Relaxed point defects in Tl5Ir3O14 (R-3m)

Each is one defect in a periodic cell, named by the atoms that it adds and removes. Nearby atoms may have rearranged, and its site needn't be the most stable one. Unless it was free, the lattice is the bulk crystal's, which may come from another functional.

One O vacancy (Ir12O55Tl20), relaxed in r2SCAN:
87
Lattice="-7.2209 -4.169 6.2068 0 8.3379 6.2068 -7.2209 4.169 -6.2068" pbc="T T T"
Tl -7.221 4.169 -6.097
Tl -10.816 2.093 -3.1
Ir -7.221 2.086 -3.063
Tl -3.626 2.093 -3.1
Ir -9.024 5.21 -3.063
Ir -5.417 5.21 -3.063
Tl -7.221 8.32 -3.1
O -8.687 3.322 -2.998
O -5.754 3.322 -2.998
O -7.221 5.862 -2.998
O -7.221 2.006 -1.081
O -9.094 5.251 -1.081
O -5.348 5.251 -1.081
O -10.881 2.056 -0.883
O -3.56 2.056 -0.883
O -7.221 8.396 -0.883
Tl -9.059 3.108 0.09
Tl -5.383 3.108 0.09
Tl -7.221 6.292 0.09
O -8.995 0.891 1.078
O -5.446 0.891 1.078
O -12.672 1.022 1.121
O -1.77 1.022 1.121
O -10.947 4.271 1.078
O -3.495 4.271 1.078
O -9.173 7.345 1.078
O -5.269 7.345 1.078
O -7.221 10.463 1.121
O -9.391 2.916 2.854
O -5.05 2.916 2.854
Tl -7.221 4.169 2.947
O -7.221 6.675 2.854
O -10.829 0.377 3.053
O -3.612 0.377 3.053
Ir -9.025 1.027 3.052
Ir -5.417 1.027 3.052
O -7.221 1.651 3.061
O -12.309 2.94 3.053
O -2.132 2.94 3.053
Ir -10.844 4.177 3.052
Ir -3.598 4.177 3.052
O -9.401 5.428 3.061
O -5.04 5.428 3.061
Ir -9.04 7.302 3.052
Ir -5.402 7.302 3.052
O -8.701 9.19 3.053
O -5.741 9.19 3.053
O -8.697 -0.867 3.256
O -5.745 -0.867 3.256
O -12.321 5.409 3.256
O -2.121 5.409 3.256
O -10.844 7.966 3.256
O -3.597 7.966 3.256
O -7.221 -2.181 5.126
O -9.043 1.119 5.072
O -5.399 1.119 5.072
O -10.774 4.116 5.072
O -3.668 4.116 5.072
O -12.72 7.344 5.126
O -8.952 7.272 5.072
O -5.49 7.272 5.072
O -1.722 7.344 5.126
O -7.221 4.169 5.258
Tl -8.999 -1.041 6.149
Tl -5.443 -1.041 6.149
Tl -12.622 5.234 6.149
Tl -1.82 5.234 6.149
Tl -10.844 8.314 6.149
Tl -3.598 8.314 6.149
Tl -10.8 2.103 6.158
Tl -7.221 2.108 6.194
Tl -3.642 2.103 6.158
Tl -9.006 5.199 6.194
Tl -5.436 5.199 6.194
Tl -7.221 8.302 6.158
O -7.221 0.019 7.077
O -10.815 6.244 7.077
O -3.627 6.244 7.077
O -9.073 3.1 7.307
O -5.369 3.1 7.307
O -7.221 6.308 7.307
O -7.221 2.482 9.217
O -8.682 5.012 9.217
O -5.76 5.012 9.217
Ir -9.014 3.134 9.325
Ir -5.428 3.134 9.325
Ir -7.221 6.239 9.325
